Relaxed structures: Fm-3m Rh(100) on I4/mmm NbGa3(001)

2 cells of Rh(100) on 1 of NbGa3(001), with [010] along [100]; the film is strained by −0.4% and −0.4% in the plane and +0.4% along its normal. The learned potential PET-MAD placed the film on the substrate, for up to three pairs of terminations. DFT then relaxed up to 6 Å on each side of the interface, with the rest of the substrate held and the rest of the film rigid, and the same atoms of each slab alone.

The interface (9 Ga, 3 Nb and 14 Rh atoms), relaxed in r2SCAN+rVV10:
26
Lattice="3.7789 0 0 0 3.7789 0 0 0 38.4" pbc="T T F"
Ga 1.885 0.005 7.018
Ga 0.001 1.897 7.031
Ga 1.895 1.889 9.191
Nb 0.003 3.777 9.352
Ga 1.891 0.002 11.451
Ga 0.003 1.89 11.451
Ga 0.003 0 13.64
Nb 1.893 1.89 13.656
Ga 1.893 0.001 15.842
Ga 0.004 1.89 15.842
Nb 0.004 0.001 18.041
Ga 1.894 1.891 18.364
Rh 1.894 0.001 20.122
Rh 0.005 1.891 20.122
Rh 1.894 1.891 22.023
Rh 0.005 0.001 22.075
Rh 1.894 0.001 23.923
Rh 0.005 1.891 23.923
Rh 0.005 0.001 25.823
Rh 1.894 1.891 25.823
Rh 1.894 0.001 27.724
Rh 0.004 1.891 27.724
Rh 0.004 0 29.622
Rh 1.894 1.889 29.622
Rh 1.896 0 31.441
Rh 0.007 1.89 31.441

The slab of I4/mmm NbGa3(001) alone (9 Ga and 3 Nb atoms), relaxed in r2SCAN+rVV10:
12
Lattice="3.7789 0 0 0 3.7789 0 0 0 25.6" pbc="T T F"
Ga 1.885 0.005 7.117
Ga 0.001 1.897 7.129
Ga 1.895 1.889 9.289
Nb 0.003 3.777 9.45
Ga 1.891 0.002 11.55
Ga 0.003 1.89 11.55
Nb 1.892 1.889 13.742
Ga 0.003 0 13.823
Ga 1.892 0 16.013
Ga 0.003 1.889 16.014
Nb 0.003 0 18.04
Ga 1.893 1.889 18.515

The strained slab of Fm-3m Rh(100) alone (14 Rh atoms), relaxed in r2SCAN+rVV10:
14
Lattice="3.7789 0 0 0 3.7789 0 0 0 25.6" pbc="T T F"
Rh 1.896 0.004 7.17
Rh 0.007 1.893 7.17
Rh 0.006 0.004 9.001
Rh 1.896 1.893 9.001
Rh 1.896 0.004 10.905
Rh 0.007 1.893 10.905
Rh 0.007 0.004 12.8
Rh 1.896 1.894 12.8
Rh 1.896 0.004 14.7
Rh 0.006 1.894 14.7
Rh 0.006 0.003 16.599
Rh 1.896 1.892 16.599
Rh 1.898 0.003 18.417
Rh 0.009 1.893 18.417

The interface (9 Ga, 3 Nb and 14 Rh atoms), relaxed in r2SCAN+rVV10:
26
Lattice="3.7789 0 0 0 3.7789 0 0 0 38.4" pbc="T T F"
Ga 0.009 3.773 7.071
Nb 1.894 1.888 7.546
Ga 0.004 1.89 9.581
Ga 1.894 3.778 9.581
Ga 1.893 1.888 11.696
Nb 0.002 3.778 11.835
Ga 0.003 1.889 13.944
Ga 1.892 3.778 13.944
Ga 0.003 0 16.093
Nb 1.893 1.89 16.189
Ga 1.893 0.001 18.32
Ga 0.003 1.89 18.32
Rh 1.892 1.89 19.997
Rh 0.003 0.001 20.081
Rh 1.893 0.001 21.979
Rh 0.003 1.891 21.979
Rh 0.004 0.001 23.839
Rh 1.893 1.891 23.85
Rh 1.893 0.001 25.748
Rh 0.004 1.891 25.748
Rh 0.003 0.001 27.648
Rh 1.893 1.891 27.648
Rh 1.893 0 29.547
Rh 0.003 1.889 29.547
Rh 0.006 0.001 31.365
Rh 1.895 1.89 31.365

The slab of I4/mmm NbGa3(001) alone (9 Ga and 3 Nb atoms), relaxed in r2SCAN+rVV10:
12
Lattice="3.7789 0 0 0 3.7789 0 0 0 25.6" pbc="T T F"
Ga 0.009 3.773 7.078
Nb 1.894 1.888 7.553
Ga 0.004 1.89 9.588
Ga 1.894 3.778 9.588
Ga 1.893 1.888 11.703
Nb 0.002 3.778 11.841
Ga 1.892 0 14.006
Ga 0.002 1.889 14.007
Nb 1.892 1.889 16.173
Ga 0.002 3.778 16.319
Ga 1.891 3.779 18.441
Ga 0.002 1.889 18.451
